Relaxed structures: Nb2Co2GeSi

Hydrostatic pressure was applied to Nb2Co2GeSi. The atoms and the lattice relaxed at each pressure.

Nb2Co2GeSi (Pmc21), at 4 GPa, relaxed in r2SCAN (VASP):
{"group": "Pmc2_1", "cell": {"a": 3.656, "b": 7.021, "c": 6.226}, "sites": [["Co", "2a", 0, 0.3063, 0.6263], ["Co", "2b", 0.5, 0.1792, 0.3457], ["Ge", "2a", 0, 0.3677, 0.2552], ["Nb", "2a", 0, 0.0675, 0.0009], ["Nb", "2b", 0.5, 0.4303, 0.9605], ["Si", "2b", 0.5, 0.1327, 0.7087]]}

Nb2Co2GeSi (Pmc21), at 4 GPa, relaxed in PBEsol (VASP):
{"group": "Pmc2_1", "cell": {"a": 3.643, "b": 7.0, "c": 6.19}, "sites": [["Co", "2a", 0, 0.306, 0.627], ["Co", "2b", 0.5, 0.18, 0.3447], ["Ge", "2a", 0, 0.3686, 0.2544], ["Nb", "2a", 0, 0.0676, 0.002], ["Nb", "2b", 0.5, 0.4303, 0.9597], ["Si", "2b", 0.5, 0.1319, 0.7094]]}

Nb2Co2GeSi (Pmc21), at 8 GPa, relaxed in r2SCAN (VASP):
{"group": "Pmc2_1", "cell": {"a": 3.636, "b": 6.986, "c": 6.192}, "sites": [["Co", "2a", 0, 0.3064, 0.6265], ["Co", "2b", 0.5, 0.1793, 0.3453], ["Ge", "2a", 0, 0.368, 0.2552], ["Nb", "2a", 0, 0.0678, 0.001], ["Nb", "2b", 0.5, 0.4301, 0.9605], ["Si", "2b", 0.5, 0.1325, 0.7087]]}

Nb2Co2GeSi (Pmc21), at 8 GPa, relaxed in PBEsol (VASP):
{"group": "Pmc2_1", "cell": {"a": 3.623, "b": 6.966, "c": 6.156}, "sites": [["Co", "2a", 0, 0.3062, 0.6272], ["Co", "2b", 0.5, 0.1801, 0.3444], ["Ge", "2a", 0, 0.3688, 0.2545], ["Nb", "2a", 0, 0.0678, 0.0021], ["Nb", "2b", 0.5, 0.4301, 0.9597], ["Si", "2b", 0.5, 0.1317, 0.7094]]}

Nb2Co2GeSi (Pmc21), at 12 GPa, relaxed in r2SCAN (VASP):
{"group": "Pmc2_1", "cell": {"a": 3.618, "b": 6.954, "c": 6.161}, "sites": [["Co", "2a", 0, 0.3066, 0.6267], ["Co", "2b", 0.5, 0.1795, 0.345], ["Ge", "2a", 0, 0.3681, 0.2553], ["Nb", "2a", 0, 0.068, 0.0012], ["Nb", "2b", 0.5, 0.4299, 0.9605], ["Si", "2b", 0.5, 0.1323, 0.7086]]}

Nb2Co2GeSi (Pmc21), at 12 GPa, relaxed in PBEsol (VASP):
{"group": "Pmc2_1", "cell": {"a": 3.605, "b": 6.933, "c": 6.125}, "sites": [["Co", "2a", 0, 0.3064, 0.6274], ["Co", "2b", 0.5, 0.1802, 0.3442], ["Ge", "2a", 0, 0.369, 0.2545], ["Nb", "2a", 0, 0.0681, 0.0023], ["Nb", "2b", 0.5, 0.4299, 0.9596], ["Si", "2b", 0.5, 0.1315, 0.7094]]}

Nb2Co2GeSi (Pmc21), at 16 GPa, relaxed in r2SCAN (VASP):
{"group": "Pmc2_1", "cell": {"a": 3.6, "b": 6.923, "c": 6.131}, "sites": [["Co", "2a", 0, 0.3068, 0.6269], ["Co", "2b", 0.5, 0.1796, 0.3447], ["Ge", "2a", 0, 0.3683, 0.2553], ["Nb", "2a", 0, 0.0681, 0.0013], ["Nb", "2b", 0.5, 0.4297, 0.9605], ["Si", "2b", 0.5, 0.1322, 0.7086]]}

Nb2Co2GeSi (Pmc21), at 16 GPa, relaxed in PBEsol (VASP):
{"group": "Pmc2_1", "cell": {"a": 3.588, "b": 6.903, "c": 6.096}, "sites": [["Co", "2a", 0, 0.3065, 0.6275], ["Co", "2b", 0.5, 0.1803, 0.3439], ["Ge", "2a", 0, 0.3691, 0.2545], ["Nb", "2a", 0, 0.0682, 0.0024], ["Nb", "2b", 0.5, 0.4297, 0.9596], ["Si", "2b", 0.5, 0.1314, 0.7093]]}
